Relaxed structures: In0.6875Al0.25Ga0.0625As/Al0.25Ga0.75As0.0625Sb0.9375 on InP(001)

Each layer is strained to the substrate's lattice, and an alloy is one quasirandom cell.

A superlattice of the two layers (Al12As26Ga20In16Sb22), relaxed in r2SCAN:
96
Lattice="8.3226 0 0 0 8.3226 0 0 0 36.9117" pbc="T T T"
In 0.007 4.138 0.731
Ga 4.165 4.137 0.687
In 0.034 0.022 0.769
Al 4.142 0.021 0.757
As 6.136 0.004 2.165
As 2.206 4.059 2.207
As 6.127 4.158 2.153
As 2.204 0.106 2.264
Al 2.161 2.094 3.729
In 6.168 2.084 3.74
In 2.16 6.23 3.717
In 6.155 6.239 3.731
As 0.103 2.089 5.088
As 8.321 6.24 5.174
As 4.06 2.086 5.33
As 4.154 6.241 5.42
In 0.017 0.024 6.713
Al 4.145 0.019 6.728
In 0.015 4.142 6.719
Al 4.147 4.146 6.731
As 2.192 0.002 8.191
As 6.133 0.013 8.168
As 2.192 4.162 8.19
As 6.132 4.152 8.168
In 2.159 2.084 9.767
In 6.161 2.086 9.77
In 2.154 6.241 9.77
In 6.159 6.241 9.772
As 0.004 2.086 11.213
As 0.008 6.239 11.238
As 4.156 2.082 11.468
As 4.14 6.241 11.49
In 0.026 0.016 12.789
Al 4.144 0.015 12.836
In 0.035 4.148 12.803
Ga 4.138 4.147 12.853
As 6.156 0.001 14.219
As 6.161 4.161 14.231
As 2.176 0.103 14.316
As 2.172 4.069 14.365
Al 2.116 2.057 15.824
In 6.21 2.077 15.797
In 6.203 6.246 15.792
In 2.114 6.272 15.822
As 0.086 2.053 17.264
As 4.082 2.057 17.335
As 4.176 6.263 17.43
As 8.304 6.269 17.357
Al 0.014 4.141 18.608
Al 8.24 0.019 18.718
Ga 4.147 4.139 18.697
Ga 4.222 0.019 18.787
As 6.253 0.024 20.212
Sb 6.258 4.135 20.213
Sb 2.062 0.004 20.271
Sb 2.064 4.158 20.256
Ga 6.245 1.989 21.728
Ga 6.244 6.331 21.68
Ga 2.081 2.085 21.828
Ga 2.082 6.239 21.819
Sb 4.197 6.258 23.336
Sb 8.289 6.252 23.333
Sb 4.186 2.064 23.357
Sb 8.3 2.069 23.357
Ga 4.186 4.168 24.919
Ga 8.3 4.168 24.92
Ga 4.17 8.315 24.944
Al 8.318 8.314 24.949
Sb 6.235 -0.001 26.537
Sb 2.081 4.168 26.506
Sb 6.242 4.161 26.525
Sb 2.09 8.317 26.52
Al 2.082 2.069 28.124
Ga 6.236 2.084 28.106
Ga 6.239 6.237 28.101
Ga 2.086 6.252 28.116
Sb 8.3 2.05 29.712
Sb 4.182 2.063 29.711
Sb 4.177 6.255 29.692
Sb 8.308 6.266 29.693
Ga 4.166 4.167 31.246
Al 8.316 4.165 31.262
Ga 4.256 8.313 31.323
Al 8.208 8.312 31.368
Sb 2.104 4.165 32.831
Sb 6.216 4.174 32.843
Sb 2.106 8.316 32.828
As 6.21 8.308 32.843
Ga 6.19 1.987 34.311
Ga 2.13 2.077 34.393
Ga 2.131 6.243 34.412
Ga 6.189 6.334 34.36
Sb 8.302 2.059 35.834
Sb 8.32 6.261 35.881
Sb 4.18 2.057 36.002
Sb 4.16 6.261 36.051
